Relaxed surfaces of TiZn3Ni12 (Im-3m)

Miller indices refer to the conventional cell with roughly a = 7.1 Å. A slab's termination, or an adsorbate's site, needn't be the most stable one. Unless it was free, the lattice is the bulk crystal's, which may come from another functional.

A (111) slab (48 Ni, 4 Ti and 12 Zn atoms, net moment 15.6 μB), relaxed in RPBE:
64
Lattice="10.2401 0 0 5.1201 8.8682 0 0 0 20.981" pbc="T T F"
Zn 5.12 0.007 7.23
Zn 2.566 4.431 7.23
Zn 7.674 4.431 7.23
Ti 0 0 7.388
Ni 3.822 2.207 7.407
Ni 6.418 2.207 7.407
Ni 8.962 2.22 7.439
Ni 11.518 2.22 7.439
Ni 10.24 4.433 7.421
Ni 5.12 4.455 7.407
Ni 6.404 6.651 7.439
Ni 8.959 6.652 7.421
Ni 11.521 6.652 7.421
Ni 14.076 6.651 7.439
Ni 7.682 8.865 7.439
Ni 12.798 8.865 7.439
Ni 1.266 0.731 9.442
Ni 3.86 0.731 9.446
Ni 6.38 0.731 9.446
Ni 8.975 0.731 9.442
Ni 2.563 2.977 9.446
Ni 7.677 2.977 9.446
Ni 3.823 5.16 9.446
Ni 6.417 5.16 9.446
Ni 8.943 5.163 9.428
Ni 11.538 5.163 9.428
Ni 5.12 7.407 9.442
Ni 10.24 7.41 9.428
Ti 5.12 2.956 9.455
Zn 10.24 2.967 9.486
Zn 7.69 7.385 9.486
Zn 12.791 7.385 9.486
Zn 2.57 1.484 11.495
Zn 7.671 1.484 11.495
Ni 10.24 1.461 11.539
Ni 8.943 3.708 11.535
Ni 11.537 3.708 11.535
Zn 5.12 5.901 11.495
Ni 7.683 5.891 11.535
Ti 10.24 5.912 11.526
Ni 12.798 5.891 11.535
Ni 6.386 8.138 11.539
Ni 8.98 8.137 11.535
Ni 11.501 8.137 11.535
Ni 14.095 8.138 11.539
Ni 5.12 1.458 11.553
Ni 3.823 3.705 11.553
Ni 6.418 3.705 11.553
Ni 2.562 0.003 13.542
Ni 7.678 0.003 13.542
Ni 1.284 2.217 13.542
Ni 8.956 2.217 13.542
Ni 3.842 6.648 13.542
Ni 6.398 6.648 13.542
Ti 0 0 13.593
Ni 3.839 2.217 13.56
Ni 6.401 2.217 13.56
Ni 5.12 4.435 13.56
Ni 10.24 4.413 13.574
Ni 8.942 6.662 13.574
Ni 11.538 6.662 13.574
Zn 7.686 4.438 13.751
Zn 12.794 4.438 13.751
Zn 10.24 8.861 13.751

A (111) slab with N added as an adsorbate (1 N, 48 Ni, 4 Ti and 12 Zn atoms, net moment 15.6 μB), relaxed in RPBE with the first 32 atoms held:
65
Lattice="10.2401 0 0 5.1201 8.8682 0 0 0 20.981" pbc="T T F"
Zn 5.12 0.007 5.98
Zn 2.566 4.431 5.98
Zn 7.674 4.431 5.98
Ti 0 0 6.138
Ni 3.822 2.207 6.157
Ni 6.418 2.207 6.157
Ni 8.962 2.22 6.189
Ni 11.518 2.22 6.189
Ni 10.24 4.433 6.171
Ni 5.12 4.455 6.157
Ni 6.404 6.651 6.189
Ni 8.959 6.652 6.171
Ni 11.521 6.652 6.171
Ni 14.076 6.651 6.189
Ni 7.682 8.865 6.189
Ni 12.798 8.865 6.189
Ni 1.266 0.731 8.192
Ni 3.86 0.731 8.196
Ni 6.38 0.731 8.196
Ni 8.975 0.731 8.192
Ni 2.563 2.977 8.196
Ti 5.12 2.956 8.205
Ni 7.677 2.977 8.196
Zn 10.24 2.967 8.236
Ni 3.823 5.16 8.196
Ni 6.417 5.16 8.196
Ni 8.943 5.163 8.178
Ni 11.538 5.163 8.178
Ni 5.12 7.407 8.192
Zn 7.69 7.385 8.236
Ni 10.24 7.41 8.178
Zn 12.791 7.385 8.236
Zn 5.12 5.9 10.246
Zn 2.557 1.487 10.255
Ni 5.12 1.456 10.301
Zn 7.683 1.487 10.255
Ni 10.24 1.455 10.279
Ni 3.821 3.702 10.303
Ni 6.419 3.702 10.303
Ni 8.942 3.694 10.295
Ni 11.538 3.694 10.295
Ni 7.689 5.885 10.275
Ti 10.24 5.91 10.266
Ni 12.791 5.885 10.275
Ni 6.392 8.135 10.288
Ni 8.983 8.14 10.276
Ni 11.498 8.14 10.276
Ni 14.088 8.135 10.288
Ni 3.849 2.219 12.303
Ni 6.391 2.219 12.303
Ni 5.12 4.429 12.315
Ni 10.24 4.504 12.307
Ni 3.822 6.602 12.288
Ni 6.418 6.602 12.288
Ni 8.938 6.676 12.316
Ni 11.542 6.676 12.316
Ni 7.72 8.855 12.271
Ni 12.76 8.855 12.271
Ni 1.326 2.27 12.383
Ni 8.914 2.27 12.383
Ti 5.12 8.763 12.437
Zn 5.12 0 12.509
Zn 7.684 4.445 12.507
Zn 12.796 4.445 12.507
N 10.24 1.552 13.349

A (111) slab with N added as an adsorbate (1 N, 48 Ni, 4 Ti and 12 Zn atoms, net moment 16.3 μB), relaxed in RPBE with the first 32 atoms held:
65
Lattice="10.2401 0 0 5.1201 8.8682 0 0 0 20.981" pbc="T T F"
Zn 5.12 0.007 5.98
Zn 2.566 4.431 5.98
Zn 7.674 4.431 5.98
Ti 0 0 6.138
Ni 3.822 2.207 6.157
Ni 6.418 2.207 6.157
Ni 8.962 2.22 6.189
Ni 11.518 2.22 6.189
Ni 10.24 4.433 6.171
Ni 5.12 4.455 6.157
Ni 6.404 6.651 6.189
Ni 8.959 6.652 6.171
Ni 11.521 6.652 6.171
Ni 14.076 6.651 6.189
Ni 7.682 8.865 6.189
Ni 12.798 8.865 6.189
Ni 1.266 0.731 8.192
Ni 3.86 0.731 8.196
Ni 6.38 0.731 8.196
Ni 8.975 0.731 8.192
Ni 2.563 2.977 8.196
Ti 5.12 2.956 8.205
Ni 7.677 2.977 8.196
Zn 10.24 2.967 8.236
Ni 3.823 5.16 8.196
Ni 6.417 5.16 8.196
Ni 8.943 5.163 8.178
Ni 11.538 5.163 8.178
Ni 5.12 7.407 8.192
Zn 7.69 7.385 8.236
Ni 10.24 7.41 8.178
Zn 12.791 7.385 8.236
Zn 2.566 1.489 10.236
Zn 7.674 1.489 10.236
Ni 5.12 1.462 10.302
Ni 10.24 1.473 10.283
Ni 3.821 3.712 10.3
Ni 6.419 3.712 10.3
Ni 8.943 3.718 10.275
Ni 11.537 3.718 10.275
Zn 5.12 5.911 10.284
Ni 7.677 5.899 10.292
Ti 10.24 5.918 10.266
Ni 12.803 5.899 10.292
Ni 6.385 8.139 10.304
Ni 8.979 8.145 10.278
Ni 11.501 8.145 10.278
Ni 14.096 8.139 10.304
Ni 2.595 0.028 12.276
Ni 7.645 0.028 12.276
Ni 3.838 2.211 12.303
Ni 6.403 2.211 12.303
Ni 1.304 2.253 12.282
Ni 8.937 2.253 12.282
Ni 5.12 4.36 12.312
Ni 10.24 4.422 12.317
Ni 8.957 6.669 12.312
Ni 11.523 6.669 12.312
Ni 6.463 6.629 12.398
Ni 14.017 6.629 12.398
Ti 10.24 0.068 12.474
Zn 7.694 4.439 12.488
Zn 12.787 4.439 12.488
Zn 10.24 8.864 12.515
N 5.12 7.281 13.393
